Relaxed structures: Pm-3m Sr3SnO(100) on I-42d MgGeAs2(100)

5 cells of Sr3SnO(100) on 2 of MgGeAs2(100), with [02-1] along [001]; the film is strained by +3.6% and −3.5% in the plane and +0.1% along its normal. The learned potential PET-MAD placed the film on the substrate, for up to three pairs of terminations. DFT then relaxed up to 6 Å on each side of the interface, with the rest of the substrate held and the rest of the film rigid, and the same atoms of each slab alone.

The interface (64 As, 32 Ge, 32 Mg, 15 O, 15 Sn and 45 Sr atoms), relaxed in r2SCAN+rVV10:
203
Lattice="0 11.0707 0 -11.8884 0 0 0 0 51.84" pbc="T T F"
Ge -6.693 6.564 6.71
Ge -0.749 6.564 6.71
As -9.893 1.575 8.238
As -3.949 1.575 8.238
As -6.728 4.82 8.31
As -0.784 4.82 8.31
As -10.918 6.608 8.48
As -4.973 6.608 8.48
As -7.666 9.341 8.492
As -1.722 9.341 8.492
Mg -11.584 10.849 8.501
Mg -5.639 10.849 8.501
Ge -8.908 0.026 9.821
Ge -2.963 0.026 9.821
Mg -11.702 2.727 9.78
Mg -5.758 2.727 9.78
Mg -8.842 5.483 9.807
Mg -2.897 5.483 9.807
Ge -6.053 8.231 10.002
Ge -0.108 8.231 10.002
As -10.437 9.689 11.199
As -4.493 9.689 11.199
As -7.528 1.4 11.333
As -1.583 1.4 11.333
As -10.382 4.16 11.51
As -4.438 4.16 11.51
As -7.366 6.864 11.467
As -1.422 6.864 11.467
Mg -5.944 0 12.869
Mg 0 0 12.869
Ge -8.916 2.768 12.869
Ge -2.972 2.768 12.869
Ge -5.944 5.535 12.869
Ge 0 5.535 12.869
Mg -8.916 8.303 12.869
Mg -2.972 8.303 12.869
As -7.43 4.152 14.208
As -1.486 4.152 14.208
As -10.255 1.384 14.355
As -4.311 1.384 14.355
As -10.549 6.919 14.355
As -4.605 6.919 14.355
As -7.43 9.687 14.502
As -1.486 9.687 14.502
Ge -8.916 0 15.841
Ge -2.972 0 15.841
Mg -5.944 2.768 15.841
Mg 0 2.768 15.841
Mg -8.916 5.535 15.841
Mg -2.972 5.535 15.841
Ge -5.944 8.303 15.841
Ge 0 8.303 15.841
As -10.402 9.687 17.18
As -4.458 9.687 17.18
As -7.577 1.384 17.327
As -1.633 1.384 17.327
As -7.283 6.919 17.327
As -1.339 6.919 17.327
As -10.402 4.152 17.474
As -4.458 4.152 17.474
Mg -5.944 0 18.813
Mg 0 0 18.813
Ge -8.916 2.768 18.813
Ge -2.972 2.768 18.813
Ge -5.944 5.535 18.813
Ge 0 5.535 18.813
Mg -8.916 8.303 18.813
Mg -2.972 8.303 18.813
As -7.43 4.152 20.152
As -1.486 4.152 20.152
As -10.255 1.384 20.299
As -4.311 1.384 20.299
As -10.549 6.919 20.299
As -4.605 6.919 20.299
As -7.43 9.687 20.446
As -1.486 9.687 20.446
Ge -8.916 0 21.785
Ge -2.972 0 21.785
Mg -5.944 2.768 21.785
Mg 0 2.768 21.785
Mg -8.916 5.535 21.785
Mg -2.972 5.535 21.785
Ge -5.944 8.303 21.785
Ge 0 8.303 21.785
As -10.402 9.687 23.124
As -4.458 9.687 23.124
As -7.577 1.384 23.271
As -1.633 1.384 23.271
As -7.283 6.919 23.271
As -1.339 6.919 23.271
As -10.402 4.152 23.418
As -4.458 4.152 23.418
Mg -5.944 0 24.757
Mg 0 0 24.757
Ge -8.916 2.768 24.757
Ge -2.972 2.768 24.757
Ge -5.944 5.535 24.757
Ge 0 5.535 24.757
Mg -8.916 8.303 24.757
Mg -2.972 8.303 24.757
As -7.387 4.13 26.105
As -1.398 4.068 26.098
As -10.282 1.405 26.205
As -4.383 1.43 26.245
As -10.57 6.934 26.316
As -4.637 6.958 26.279
As -7.422 9.617 26.322
As -1.566 9.765 26.349
Mg -2.755 5.645 27.602
Ge -8.934 11.03 27.571
Ge -3.059 0.036 27.735
Ge -0.095 8.407 27.698
Mg -5.885 2.833 27.846
Mg -8.746 5.566 27.751
Ge -6.035 8.309 27.807
Mg -11.856 2.675 27.877
As -10.652 9.968 29.058
As -7.438 1.019 29.178
As -4.61 9.772 29.189
As -10.144 4.004 29.3
As -4.509 4.573 29.295
As -1.31 7.144 29.347
As -1.816 1.356 29.35
As -7.247 7.092 29.592
Ge -2.356 3.726 29.883
Mg -3.886 7.261 29.951
Mg -8.233 9.556 30.09
Ge -9.524 1.851 30.158
Sr -10.395 6.808 30.568
Sr -2.154 9.778 31.387
Sr -0.007 2.924 31.847
Sr -3.828 1.888 31.99
Sr -8.375 4.252 32.022
O -3.788 7.336 31.964
O -8.245 9.772 32.053
Sr -4.984 5.165 32.245
Sr -1.412 6.11 32.242
Sr -6.034 8.559 32.187
Sr -10.739 10.717 32.175
O -1.054 0.636 32.318
Sr -7.284 0.917 32.287
O -6.091 3.026 32.332
O -10.991 5.239 32.27
Sr -8.528 9.438 34.524
Sr -1.373 0.743 34.6
Sn -2.565 4.064 34.65
Sr -10.693 5.321 34.575
Sr -3.603 7.556 34.562
Sn -0.165 8.513 34.614
Sn -4.862 10.761 34.584
Sn -9.595 1.898 34.692
Sr -6.053 3.001 34.719
Sn -7.182 6.31 34.694
Sr -7.242 0.777 37.186
O -1.297 0.777 37.186
Sr -3.675 1.884 37.186
O -6.053 2.991 37.186
Sr -0.109 2.991 37.186
Sr -8.431 4.098 37.186
O -10.808 5.205 37.186
Sr -4.864 5.205 37.186
Sr -1.297 6.312 37.186
Sr -9.619 7.419 37.186
O -3.675 7.419 37.186
Sr -6.053 8.526 37.186
O -8.431 9.633 37.186
Sr -2.486 9.633 37.186
Sr -10.808 10.74 37.186
Sr -1.297 0.777 39.755
Sn -9.619 1.884 39.755
Sr -6.053 2.991 39.755
Sn -2.486 4.098 39.755
Sr -10.808 5.205 39.755
Sn -7.242 6.312 39.755
Sr -3.675 7.419 39.755
Sn -0.109 8.526 39.755
Sr -8.431 9.633 39.755
Sn -4.864 10.74 39.755
Sr -3.674 1.884 42.343
Sr -8.43 4.098 42.343
Sr -1.297 6.312 42.343
Sr -6.052 8.526 42.343
Sr -10.807 10.74 42.343
Sr -7.239 0.776 42.37
O -1.295 0.774 42.385
O -6.051 2.988 42.385
Sr -0.106 2.99 42.37
O -10.806 5.202 42.385
Sr -4.862 5.204 42.37
Sr -9.617 7.418 42.37
O -3.673 7.416 42.385
O -8.428 9.63 42.385
Sr -2.484 9.632 42.37
Sn -9.621 1.879 44.742
Sn -2.488 4.093 44.742
Sn -7.243 6.307 44.742
Sn -0.11 8.521 44.742
Sn -4.865 10.736 44.742
Sr -1.292 0.776 45.097
Sr -6.047 2.99 45.097
Sr -10.803 5.204 45.097
Sr -3.67 7.418 45.097
Sr -8.425 9.632 45.097

The strained slab of Pm-3m Sr3SnO(100) alone (15 O, 15 Sn and 45 Sr atoms), relaxed in r2SCAN+rVV10:
75
Lattice="0 11.0707 0 -11.8884 0 0 0 0 26.88" pbc="T T F"
Sr -7.26 0.754 6.843
Sr -0.127 2.968 6.843
Sr -4.883 5.182 6.843
Sr -9.638 7.396 6.843
Sr -2.505 9.61 6.843
Sr -3.696 1.86 7.016
Sr -8.452 4.074 7.016
Sr -1.319 6.289 7.016
Sr -6.074 8.503 7.016
Sr -10.829 10.717 7.016
O -1.317 0.752 7.108
O -6.072 2.966 7.108
O -10.827 5.18 7.108
O -3.694 7.394 7.108
O -8.45 9.608 7.108
Sr -1.317 0.755 9.539
Sn -9.639 1.861 9.49
Sr -6.073 2.969 9.539
Sn -2.506 4.075 9.49
Sr -10.828 5.183 9.539
Sn -7.261 6.289 9.49
Sr -3.695 7.397 9.539
Sn -0.128 8.503 9.49
Sr -8.45 9.611 9.539
Sn -4.884 10.717 9.49
Sr -7.261 0.756 12.115
O -1.317 0.756 12.115
Sr -3.695 1.863 12.115
O -6.072 2.97 12.115
Sr -0.128 2.97 12.115
Sr -8.45 4.077 12.115
O -10.828 5.184 12.115
Sr -4.884 5.184 12.115
Sr -1.317 6.291 12.115
Sr -9.639 7.398 12.115
O -3.695 7.398 12.115
Sr -6.072 8.505 12.115
O -8.45 9.613 12.115
Sr -2.506 9.613 12.115
Sr -10.828 10.72 12.115
Sr -1.317 0.756 14.684
Sn -9.639 1.863 14.684
Sr -6.072 2.97 14.684
Sn -2.506 4.077 14.684
Sr -10.828 5.184 14.684
Sn -7.261 6.291 14.684
Sr -3.695 7.398 14.684
Sn -0.128 8.505 14.684
Sr -8.45 9.613 14.684
Sn -4.884 10.72 14.684
Sr -7.259 0.755 17.299
O -1.315 0.753 17.314
Sr -3.694 1.863 17.271
O -6.07 2.967 17.314
Sr -0.126 2.969 17.299
Sr -8.449 4.077 17.271
O -10.826 5.181 17.314
Sr -4.881 5.184 17.299
Sr -1.316 6.291 17.271
Sr -9.636 7.398 17.299
O -3.693 7.396 17.314
Sr -6.072 8.505 17.271
O -8.448 9.61 17.314
Sr -2.503 9.612 17.299
Sr -10.827 10.72 17.271
Sn -9.64 1.858 19.671
Sn -2.507 4.073 19.671
Sn -7.263 6.287 19.671
Sn -0.13 8.501 19.671
Sn -4.885 10.715 19.671
Sr -1.311 0.755 20.026
Sr -6.067 2.969 20.026
Sr -10.822 5.184 20.026
Sr -3.689 7.398 20.026
Sr -8.444 9.612 20.026

The interface (64 As, 32 Ge, 32 Mg, 15 O, 15 Sn and 45 Sr atoms), relaxed in r2SCAN+rVV10:
203
Lattice="0 11.0707 0 -11.8884 0 0 0 0 53.76" pbc="T T F"
As -10.756 0.445 7.383
As -4.812 0.445 7.383
As -6.674 9.897 7.595
As -0.729 9.897 7.595
Ge -11.394 8.209 8.971
Ge -5.45 8.209 8.971
Ge -8.87 10.814 8.966
Ge -2.925 10.814 8.966
Mg -11.499 2.212 9.145
Mg -5.555 2.212 9.145
Mg -9.485 6.348 9.357
Mg -3.541 6.348 9.357
As -7.689 1.449 10.303
As -1.745 1.449 10.303
As -7.16 6.975 10.297
As -1.216 6.975 10.297
As -10.409 4.18 10.508
As -4.465 4.18 10.508
As -10.211 9.609 10.588
As -4.266 9.609 10.588
Mg -5.998 0.035 11.878
Mg -0.054 0.035 11.878
Ge -8.91 2.789 11.902
Ge -2.966 2.789 11.902
Ge -5.994 5.535 11.882
Ge -0.049 5.535 11.882
Mg -8.742 8.166 12.029
Mg -2.798 8.166 12.029
As -7.43 4.152 13.253
As -1.486 4.152 13.253
As -10.255 1.384 13.4
As -4.311 1.384 13.4
As -10.549 6.919 13.4
As -4.605 6.919 13.4
As -7.43 9.687 13.547
As -1.486 9.687 13.547
Ge -8.916 0 14.886
Ge -2.972 0 14.886
Mg -5.944 2.768 14.886
Mg 0 2.768 14.886
Mg -8.916 5.535 14.886
Mg -2.972 5.535 14.886
Ge -5.944 8.303 14.886
Ge 0 8.303 14.886
As -10.402 9.687 16.225
As -4.458 9.687 16.225
As -7.577 1.384 16.372
As -1.633 1.384 16.372
As -7.283 6.919 16.372
As -1.339 6.919 16.372
As -10.402 4.152 16.519
As -4.458 4.152 16.519
Mg -5.944 0 17.858
Mg 0 0 17.858
Ge -8.916 2.768 17.858
Ge -2.972 2.768 17.858
Ge -5.944 5.535 17.858
Ge 0 5.535 17.858
Mg -8.916 8.303 17.858
Mg -2.972 8.303 17.858
As -7.43 4.152 19.197
As -1.486 4.152 19.197
As -10.255 1.384 19.344
As -4.311 1.384 19.344
As -10.549 6.919 19.344
As -4.605 6.919 19.344
As -7.43 9.687 19.491
As -1.486 9.687 19.491
Ge -8.916 0 20.83
Ge -2.972 0 20.83
Mg -5.944 2.768 20.83
Mg 0 2.768 20.83
Mg -8.916 5.535 20.83
Mg -2.972 5.535 20.83
Ge -5.944 8.303 20.83
Ge 0 8.303 20.83
As -10.402 9.687 22.169
As -4.458 9.687 22.169
As -7.577 1.384 22.316
As -1.633 1.384 22.316
As -7.283 6.919 22.316
As -1.339 6.919 22.316
As -10.402 4.152 22.463
As -4.458 4.152 22.463
Mg -5.944 0 23.802
Mg 0 0 23.802
Ge -8.916 2.768 23.802
Ge -2.972 2.768 23.802
Ge -5.944 5.535 23.802
Ge 0 5.535 23.802
Mg -8.916 8.303 23.802
Mg -2.972 8.303 23.802
As -7.43 4.152 25.141
As -1.486 4.152 25.141
As -10.255 1.384 25.288
As -4.311 1.384 25.288
As -10.549 6.919 25.288
As -4.605 6.919 25.288
As -7.43 9.687 25.435
As -1.486 9.687 25.435
Ge -5.926 8.358 26.735
Ge -8.924 11.025 26.698
Ge -2.909 0.056 26.784
Mg -8.927 5.461 26.842
Mg -2.903 5.562 26.792
Ge -0.043 8.296 26.783
Mg -11.873 2.774 26.857
Mg -5.935 2.851 26.873
As -4.372 9.689 28.073
As -10.527 9.804 28.094
As -7.563 1.149 28.222
As -7.268 7.014 28.226
As -1.771 1.539 28.399
As -1.178 6.872 28.425
As -4.575 4.51 28.5
As -10.19 3.873 28.582
Mg -3.463 7.65 29.424
Mg -9.258 8.018 29.434
Mg -11.724 0.372 29.794
Ge -9.256 1.842 29.834
Ge -11.683 5.341 29.843
Mg -6.051 10.75 29.815
Ge -3.334 2.857 29.898
Ge -6.122 5.763 30.006
As -1.785 4.385 31.068
As -10.02 6.466 31.33
As -5.068 8.489 31.314
As -7.249 1.705 31.4
Sr -4.895 2.959 32.836
Sr -8.484 4.059 32.954
Sr -7.402 7.323 32.958
Sr -2.629 9.691 32.981
Sr -9.639 0.75 33.095
Sr -1.286 1.99 33.118
Sr -3.739 6.322 33.125
Sr -10.971 8.593 33.324
O -3.723 0.797 33.425
O -6.096 5.149 33.422
Sr -0.099 5.284 33.353
Sr -6.162 10.659 33.373
O -10.801 2.974 33.469
O -1.426 7.532 33.491
O -8.546 9.568 33.477
Sr -3.716 0.836 35.79
Sr -10.78 2.966 35.828
Sr -6.128 5.154 35.763
Sr -1.486 7.486 35.846
Sr -8.501 9.569 35.845
Sn -2.537 4.113 35.873
Sn -9.689 6.305 35.935
Sn -0.19 10.772 35.882
Sn -7.317 1.849 35.966
Sn -4.93 8.525 35.95
Sr -9.688 0.776 38.434
O -3.743 0.776 38.434
Sr -1.366 1.883 38.434
O -10.876 2.99 38.434
Sr -4.932 2.99 38.434
Sr -8.499 4.098 38.434
O -6.121 5.205 38.434
Sr -0.177 5.205 38.434
Sr -3.743 6.312 38.434
Sr -7.31 7.419 38.434
O -1.366 7.419 38.434
Sr -10.876 8.526 38.434
O -8.499 9.633 38.434
Sr -2.554 9.633 38.434
Sr -6.121 10.74 38.434
Sr -3.743 0.776 41.003
Sn -7.31 1.883 41.003
Sr -10.876 2.99 41.003
Sn -2.554 4.098 41.003
Sr -6.121 5.205 41.003
Sn -9.688 6.312 41.003
Sr -1.366 7.419 41.003
Sn -4.932 8.526 41.003
Sr -8.499 9.633 41.003
Sn -0.177 10.74 41.003
Sr -9.69 0.776 43.618
O -3.746 0.774 43.633
Sr -1.366 1.883 43.591
O -10.879 2.988 43.633
Sr -4.934 2.99 43.618
Sr -8.499 4.098 43.591
O -6.123 5.202 43.633
Sr -0.179 5.204 43.618
Sr -3.744 6.312 43.591
Sr -7.312 7.418 43.618
O -1.368 7.416 43.633
Sr -10.877 8.526 43.591
O -8.501 9.63 43.633
Sr -2.557 9.632 43.618
Sr -6.122 10.74 43.591
Sn -7.308 1.879 45.99
Sn -2.553 4.093 45.99
Sn -9.686 6.307 45.99
Sn -4.931 8.521 45.99
Sn -0.175 10.735 45.99
Sr -3.749 0.776 46.345
Sr -10.882 2.99 46.345
Sr -6.127 5.204 46.345
Sr -1.371 7.418 46.345
Sr -8.504 9.632 46.345

The interface (64 As, 32 Ge, 32 Mg, 15 O, 15 Sn and 45 Sr atoms), relaxed in r2SCAN+rVV10:
203
Lattice="0 11.0707 0 -11.8884 0 0 0 0 51.84" pbc="T T F"
Ge -6.693 6.564 6.669
Ge -0.749 6.564 6.669
As -9.893 1.575 8.197
As -3.949 1.575 8.197
As -6.728 4.82 8.269
As -0.784 4.82 8.269
As -10.918 6.608 8.439
As -4.973 6.608 8.439
As -7.666 9.341 8.45
As -1.722 9.341 8.45
Mg -11.584 10.849 8.46
Mg -5.639 10.849 8.46
Mg -11.702 2.727 9.739
Mg -5.758 2.727 9.739
Ge -8.908 0.026 9.779
Ge -2.963 0.026 9.779
Mg -8.842 5.483 9.766
Mg -2.897 5.483 9.766
Ge -6.053 8.231 9.961
Ge -0.108 8.231 9.961
As -10.437 9.689 11.158
As -4.493 9.689 11.158
As -7.528 1.4 11.291
As -1.583 1.4 11.291
As -7.366 6.864 11.426
As -1.422 6.864 11.426
As -10.382 4.16 11.469
As -4.438 4.16 11.469
Mg -5.944 0 12.828
Mg 0 0 12.828
Ge -8.916 2.768 12.828
Ge -2.972 2.768 12.828
Ge -5.944 5.535 12.828
Ge 0 5.535 12.828
Mg -8.916 8.303 12.828
Mg -2.972 8.303 12.828
As -7.43 4.152 14.167
As -1.486 4.152 14.167
As -10.255 1.384 14.314
As -4.311 1.384 14.314
As -10.549 6.919 14.314
As -4.605 6.919 14.314
As -7.43 9.687 14.46
As -1.486 9.687 14.46
Ge -8.916 0 15.8
Ge -2.972 0 15.8
Mg -5.944 2.768 15.8
Mg 0 2.768 15.8
Mg -8.916 5.535 15.8
Mg -2.972 5.535 15.8
Ge -5.944 8.303 15.8
Ge 0 8.303 15.8
As -10.402 9.687 17.139
As -4.458 9.687 17.139
As -7.577 1.384 17.286
As -1.633 1.384 17.286
As -7.283 6.919 17.286
As -1.339 6.919 17.286
As -10.402 4.152 17.433
As -4.458 4.152 17.433
Mg -5.944 0 18.772
Mg 0 0 18.772
Ge -8.916 2.768 18.772
Ge -2.972 2.768 18.772
Ge -5.944 5.535 18.772
Ge 0 5.535 18.772
Mg -8.916 8.303 18.772
Mg -2.972 8.303 18.772
As -7.43 4.152 20.111
As -1.486 4.152 20.111
As -10.255 1.384 20.258
As -4.311 1.384 20.258
As -10.549 6.919 20.258
As -4.605 6.919 20.258
As -7.43 9.687 20.405
As -1.486 9.687 20.405
Ge -8.916 0 21.744
Ge -2.972 0 21.744
Mg -5.944 2.768 21.744
Mg 0 2.768 21.744
Mg -8.916 5.535 21.744
Mg -2.972 5.535 21.744
Ge -5.944 8.303 21.744
Ge 0 8.303 21.744
As -10.402 9.687 23.083
As -4.458 9.687 23.083
As -7.577 1.384 23.23
As -1.633 1.384 23.23
As -7.283 6.919 23.23
As -1.339 6.919 23.23
As -10.402 4.152 23.377
As -4.458 4.152 23.377
Mg -5.944 0 24.716
Mg 0 0 24.716
Ge -8.916 2.768 24.716
Ge -2.972 2.768 24.716
Ge -5.944 5.535 24.716
Ge 0 5.535 24.716
Mg -8.916 8.303 24.716
Mg -2.972 8.303 24.716
As -4.329 1.383 26.129
As -1.442 4.114 26.089
As -7.476 4.192 26.115
As -10.303 1.477 26.222
As -10.465 6.856 26.224
As -4.641 6.942 26.215
As -7.393 9.588 26.31
As -1.466 9.661 26.253
Ge -3.021 11.008 27.526
Ge -8.908 11.051 27.505
Mg -5.858 2.8 27.62
Mg -2.862 5.657 27.629
Ge -11.831 8.325 27.618
Ge -5.983 8.231 27.797
Mg -11.875 2.788 27.916
Mg -8.969 5.508 27.961
As -4.484 9.739 28.997
As -10.591 10.003 28.995
As -7.359 1.047 29.082
As -1.017 6.808 29.14
As -1.749 1.19 29.171
As -4.547 4.423 29.187
As -7.427 7.188 29.617
Mg -2.087 9.11 29.918
As -10.303 3.883 29.959
Mg -8.095 9.713 30.144
Ge -3.511 2.548 30.185
Ge -9.206 1.778 30.474
Sr -6.94 4.031 31.093
Sr -10.728 7.696 31.183
Sr -2.853 5.87 31.549
Sr -0.476 1.209 31.948
Sr -4.985 10.319 32.023
Sn -6.38 7.103 32.208
Sn -11.34 4.58 32.378
Sn -8.909 0.232 32.514
Sn -4.071 2.442 32.642
Sn -1.688 9.144 32.649
Sr -8.82 5.801 34.521
Sr -6.465 1.43 34.725
Sr -1.685 3.589 34.699
Sr -0.475 6.868 34.734
Sr -4.036 7.992 34.688
Sr -7.675 9.113 34.684
O -0.49 1.361 34.844
Sr -9.988 2.499 34.779
Sr -5.291 4.749 34.758
Sr -11.214 10.166 34.761
O -5.27 10.245 34.762
Sr -2.829 0.244 34.901
O -7.609 3.625 34.932
O -2.895 5.779 34.878
O -9.991 7.988 34.922
Sn -8.817 0.264 37.324
Sr -0.496 1.371 37.324
Sn -4.062 2.478 37.324
Sr -7.629 3.585 37.324
Sn -11.195 4.692 37.324
Sr -2.873 5.799 37.324
Sn -6.44 6.906 37.324
Sr -10.006 8.014 37.324
Sn -1.684 9.121 37.324
Sr -5.251 10.228 37.324
Sr -2.873 0.264 39.893
Sr -6.44 1.371 39.893
O -0.496 1.371 39.893
Sr -10.006 2.478 39.893
O -7.629 3.585 39.893
Sr -1.684 3.585 39.893
Sr -5.251 4.692 39.893
Sr -8.817 5.799 39.893
O -2.873 5.799 39.893
Sr -0.496 6.906 39.893
O -10.006 8.014 39.893
Sr -4.062 8.014 39.893
Sr -7.629 9.121 39.893
Sr -11.195 10.228 39.893
O -5.251 10.228 39.893
Sr -0.496 1.369 42.474
Sr -7.629 3.583 42.474
Sr -2.874 5.797 42.474
Sr -10.007 8.012 42.474
Sr -5.251 10.226 42.474
Sn -8.813 0.262 42.567
Sn -4.058 2.476 42.567
Sn -11.191 4.69 42.567
Sn -6.436 6.904 42.567
Sn -1.68 9.118 42.567
O -0.495 1.363 44.905
O -7.628 3.577 44.905
O -2.872 5.791 44.905
O -10.005 8.006 44.905
O -5.25 10.22 44.905
Sr -2.877 0.256 45.007
Sr -10.01 2.47 45.007
Sr -5.254 4.684 45.007
Sr -0.499 6.898 45.007
Sr -7.632 9.112 45.007
Sr -6.448 1.364 45.153
Sr -1.693 3.578 45.153
Sr -8.826 5.792 45.153
Sr -4.071 8.006 45.153
Sr -11.204 10.221 45.153

The strained slab of Pm-3m Sr3SnO(100) alone (15 O, 15 Sn and 45 Sr atoms), relaxed in r2SCAN+rVV10:
75
Lattice="0 11.0707 0 -11.8884 0 0 0 0 26.88" pbc="T T F"
Sr -0.476 1.376 6.885
Sr -7.607 3.588 6.878
Sr -2.855 5.803 6.879
Sr -9.986 8.019 6.883
Sr -5.232 10.232 6.881
Sn -8.796 0.268 7.29
Sn -4.041 2.481 7.289
Sn -11.174 4.696 7.289
Sn -6.418 6.909 7.288
Sn -1.663 9.124 7.29
Sr -2.852 0.268 9.628
Sr -6.419 1.375 9.591
O -0.476 1.375 9.623
Sr -9.985 2.483 9.627
O -7.608 3.589 9.626
Sr -1.665 3.59 9.591
Sr -5.23 4.696 9.628
Sr -8.796 5.803 9.588
O -2.853 5.803 9.626
Sr -0.474 6.91 9.627
O -9.986 8.018 9.623
Sr -4.041 8.017 9.59
Sr -7.606 9.124 9.628
Sr -11.174 10.232 9.591
O -5.231 10.231 9.625
Sn -8.796 0.268 12.2
Sr -0.474 1.376 12.2
Sn -4.04 2.483 12.2
Sr -7.607 3.59 12.2
Sn -11.174 4.697 12.2
Sr -2.852 5.804 12.2
Sn -6.418 6.911 12.2
Sr -9.985 8.018 12.2
Sn -1.663 9.125 12.2
Sr -5.229 10.232 12.2
Sr -2.852 0.268 14.769
Sr -6.418 1.376 14.769
O -0.474 1.376 14.769
Sr -9.985 2.483 14.769
O -7.607 3.59 14.769
Sr -1.663 3.59 14.769
Sr -5.229 4.697 14.769
Sr -8.796 5.804 14.769
O -2.852 5.804 14.769
Sr -0.474 6.911 14.769
O -9.985 8.018 14.769
Sr -4.04 8.018 14.769
Sr -7.607 9.125 14.769
Sr -11.174 10.232 14.769
O -5.229 10.232 14.769
Sn -8.792 0.266 17.444
Sr -0.474 1.374 17.35
Sn -4.036 2.48 17.444
Sr -7.607 3.588 17.35
Sn -11.169 4.694 17.444
Sr -2.852 5.802 17.35
Sn -6.414 6.908 17.444
Sr -9.985 8.016 17.35
Sn -1.659 9.122 17.444
Sr -5.23 10.23 17.35
O -0.473 1.367 19.782
O -7.606 3.582 19.782
O -2.851 5.796 19.782
O -9.984 8.01 19.782
O -5.228 10.224 19.782
Sr -2.855 0.26 19.884
Sr -9.988 2.474 19.884
Sr -5.233 4.688 19.884
Sr -0.477 6.902 19.884
Sr -7.61 9.116 19.884
Sr -6.427 1.368 20.029
Sr -1.671 3.583 20.029
Sr -8.804 5.797 20.029
Sr -4.049 8.011 20.029
Sr -11.182 10.225 20.029
